Relaxed crystal structures

TlCuSe (P4/nmm), relaxed in vdW-DF3-opt2:
{"group": "P4/nmm", "origin": 2, "cell": {"a": 4.07, "c": 8.197}, "sites": [["Tl", "2c", 0.25, 0.25, 0.3465], ["Cu", "2a", 0.75, 0.25, 0], ["Se", "2c", 0.25, 0.25, 0.8171]]}

KCuSe (P63/mmc), relaxed in vdW-DF3-opt2:
{"group": "P6_3/mmc", "cell": {"a": 4.171, "c": 9.501}, "sites": [["K", "2a", 0, 0, 0], ["Cu", "2c", "1/3", "2/3", 0.25], ["Se", "2d", "1/3", "2/3", 0.75]]}

CuSeS (P213), relaxed in vdW-DF3-opt2:
{"group": "P2_13", "cell": {"a": 5.951}, "sites": [["Cu", "4a", -0.0133, -0.0133, -0.0133], ["S", "4a", 0.3956, 0.3956, 0.3956], ["Se", "4a", 0.6107, 0.6107, 0.6107]]}

PdSeS (Pca21), relaxed in vdW-DF3-opt2:
{"group": "Pca2_1", "cell": {"a": 5.766, "b": 5.671, "c": 7.406}, "sites": [["Pd", "4a", 0.0036, 0.7569, 0], ["S", "4a", 0.1172, 0.8619, 0.4153], ["Se", "4a", 0.8871, 0.6435, 0.6005]]}

PtSeS (P3m1), relaxed in vdW-DF3-opt2:
{"group": "P3m1", "cell": {"a": 3.687, "c": 4.853}, "sites": [["Pt", "1a", 0, 0, 0], ["S", "1b", "1/3", "2/3", 0.2454], ["Se", "1c", "2/3", "1/3", 0.7277]]}

RhSeCl (P3m1), relaxed in vdW-DF3-opt2:
{"group": "P3m1", "cell": {"a": 3.522, "c": 5.7}, "sites": [["Rh", "1a", 0, 0, 0], ["Cl", "1b", "1/3", "2/3", 0.2635], ["Se", "1c", "2/3", "1/3", 0.7726]]}

PdSeS (P21), relaxed in vdW-DF3-opt2:
{"group": "P2_1", "cell": {"a": 4.055, "b": 5.597, "c": 5.736, "beta": 109.92}, "sites": [["Pd", "2a", 0.0012, 0.008, 0.242], ["Se", "2a", 0.1953, 0.6081, 0.4099], ["S", "2a", 0.8193, 0.3942, 0.0897]]}

PdSeS (P-1), relaxed in vdW-DF3-opt2:
{"group": "P-1", "cell": {"a": 4.09, "b": 5.574, "c": 5.714, "alpha": 90.71, "beta": 110.95, "gamma": 88.5}, "sites": [["Pd", "1a", 0, 0, 0], ["Pd", "1g", 0, 0.5, 0.5], ["Se", "2i", 0.2253, 0.601, 0.1689], ["S", "2i", 0.1552, 0.8914, 0.6546]]}

PdSeS (P21/c), relaxed in vdW-DF3-opt2:
{"group": "P2_1/c", "cell": {"a": 8.162, "b": 5.618, "c": 5.751, "beta": 112.63}, "sites": [["Pd", "4e", 0.2371, 0.0055, -0.0297], ["Se", "4e", 0.3408, 0.6044, 0.1375], ["S", "4e", 0.1525, 0.3886, 0.8047]]}

PdSeS (P21/c), relaxed in vdW-DF3-opt2:
{"group": "P2_1/n", "cell": {"a": 8.032, "b": 5.59, "c": 5.732, "beta": 108.65}, "sites": [["Pd", "4e", 0.7481, 0.0417, 0.9911], ["Se", "4e", 0.8502, 0.6428, 0.1583], ["S", "4e", 0.6614, 0.4286, 0.8441]]}

PdSeS (P21/c), relaxed in r2SCAN:
{"group": "P2_1/n", "cell": {"a": 8.555, "b": 5.588, "c": 5.725, "beta": 108.11}, "sites": [["Pd", "4e", 0.75, 0.029, 0.9925], ["Se", "4e", 0.8401, 0.6309, 0.1558], ["S", "4e", 0.6707, 0.4162, 0.8472]]}
